Relaxed structures: I41md NbP(001) on Fm-3m SrO(100)

5 cells of NbP(001) on 4 of SrO(100), with [120] along [011]; the film is strained by −2.3% and −2.3% in the plane and +2.2% along its normal. The learned potential PET-MAD placed the film on the substrate, for up to three pairs of terminations. DFT then relaxed up to 6 Å on each side of the interface, with the rest of the substrate held and the rest of the film rigid, and the same atoms of each slab alone.

The interface (25 Nb, 28 O, 25 P and 28 Sr atoms), relaxed in r2SCAN+rVV10:
106
Lattice="7.2816 0 0 0 7.2816 0 0 0 44.8" pbc="T T F"
Sr 0 0 7.106
Sr 3.64 0 7.106
Sr 0 3.641 7.106
Sr 3.64 3.641 7.106
O 1.819 1.816 7.176
O 5.46 1.816 7.176
O 1.819 5.457 7.176
O 5.46 5.457 7.176
O 3.639 0.001 9.657
O 7.28 0.001 9.657
Sr 1.821 1.822 9.656
Sr 5.462 1.822 9.656
O 3.639 3.642 9.657
O 7.28 3.642 9.657
Sr 1.821 5.463 9.656
Sr 5.462 5.463 9.656
Sr 0 0 12.237
Sr 3.641 0 12.237
O 1.82 1.82 12.237
O 5.461 1.82 12.237
Sr 0 3.641 12.237
Sr 3.641 3.641 12.237
O 1.82 5.461 12.237
O 5.461 5.461 12.237
O 0 0 14.812
O 3.641 0 14.812
Sr 1.82 1.82 14.812
Sr 5.461 1.82 14.812
O 0 3.641 14.812
O 3.641 3.641 14.812
Sr 1.82 5.461 14.812
Sr 5.461 5.461 14.812
Sr 0 0 17.386
Sr 3.641 0 17.386
O 1.82 1.82 17.386
O 5.461 1.82 17.386
Sr 0 3.641 17.386
Sr 3.641 3.641 17.386
O 1.82 5.461 17.386
O 5.461 5.461 17.386
Sr 1.798 1.808 19.938
Sr 5.441 1.81 19.921
O 3.622 3.707 19.949
Sr 5.443 5.456 19.872
O 7.268 3.694 19.966
Sr 1.791 5.463 19.97
O 3.619 7.222 19.98
O 7.248 7.213 19.974
O 5.452 1.865 22.246
O 1.838 1.85 22.334
Sr 3.516 0.176 22.594
Sr 0.078 3.423 22.561
Sr 3.69 3.658 22.577
Sr 7.1 7.274 22.7
O 1.701 5.435 22.955
O 5.23 5.477 23.443
Nb 1.609 5.306 25.037
Nb 5.799 3.868 25.286
Nb 4.722 6.678 25.346
Nb 2.942 2.361 25.468
Nb 0.108 0.898 25.676
P 2.418 0.071 26.177
P 0.767 3.224 26.162
P 5.145 1.681 26.272
P 3.68 4.581 26.253
P 6.783 5.878 26.297
Nb 3.741 0.909 28.189
Nb 6.662 2.386 28.187
Nb 2.278 3.835 28.163
Nb 5.209 5.277 28.172
Nb 0.853 6.74 28.188
P 5.939 0.19 29.182
P 1.565 1.648 29.182
P 4.464 3.104 29.179
P 0.109 4.556 29.193
P 3.026 6.005 29.185
Nb 2.293 0.19 31.101
Nb 5.205 1.646 31.101
Nb 0.836 3.102 31.101
Nb 3.749 4.559 31.101
Nb 6.662 6.015 31.101
P 0.109 0.917 32.088
P 3.022 2.373 32.088
P 5.934 3.83 32.088
P 1.566 5.286 32.088
P 4.478 6.742 32.088
Nb 5.937 0.187 33.995
Nb 1.568 1.643 33.995
Nb 4.48 3.099 33.995
Nb 0.112 4.556 33.995
Nb 3.024 6.012 33.995
P 3.752 0.914 34.999
P 6.664 2.371 34.999
P 2.296 3.827 34.999
P 5.208 5.283 34.999
P 0.839 6.739 34.999
Nb 0.111 0.912 36.945
Nb 3.024 2.368 36.945
Nb 5.936 3.825 36.945
Nb 1.567 5.281 36.945
Nb 4.48 6.737 36.945
P 2.294 0.184 37.892
P 5.207 1.64 37.892
P 0.838 3.097 37.892
P 3.751 4.553 37.892
P 6.663 6.009 37.892

The strained slab of I41md NbP(001) alone (25 Nb and 25 P atoms), relaxed in r2SCAN+rVV10:
50
Lattice="7.2816 0 0 0 7.2816 0 0 0 25.6" pbc="T T F"
Nb 0.003 0.92 6.491
Nb 2.916 2.377 6.491
Nb 5.828 3.834 6.491
Nb 1.459 5.291 6.491
Nb 4.372 6.746 6.491
P 2.188 0.193 7.393
P 5.101 1.649 7.393
P 0.731 3.106 7.392
P 3.644 4.562 7.393
P 6.557 6.018 7.393
Nb 3.644 0.921 9.314
Nb 6.557 2.377 9.314
Nb 2.188 3.834 9.314
Nb 5.101 5.29 9.314
Nb 0.732 6.746 9.314
P 5.829 0.193 10.317
P 1.46 1.649 10.317
P 4.372 3.106 10.317
P 0.004 4.562 10.317
P 2.916 6.018 10.317
Nb 2.188 0.193 12.229
Nb 5.101 1.649 12.229
Nb 0.732 3.106 12.229
Nb 3.644 4.562 12.229
Nb 6.557 6.018 12.229
P 0.005 0.921 13.216
P 2.917 2.377 13.216
P 5.83 3.833 13.216
P 1.461 5.289 13.216
P 4.373 6.746 13.216
Nb 5.832 0.19 15.122
Nb 1.463 1.647 15.122
Nb 4.376 3.103 15.122
Nb 0.007 4.559 15.122
Nb 2.919 6.016 15.122
P 3.647 0.918 16.127
P 6.56 2.374 16.127
P 2.191 3.83 16.127
P 5.103 5.287 16.127
P 0.735 6.743 16.127
Nb 0.006 0.915 18.073
Nb 2.919 2.372 18.073
Nb 5.832 3.828 18.073
Nb 1.463 5.284 18.073
Nb 4.375 6.741 18.073
P 2.189 0.188 19.02
P 5.102 1.644 19.02
P 0.733 3.1 19.02
P 3.646 4.557 19.02
P 6.559 6.013 19.02
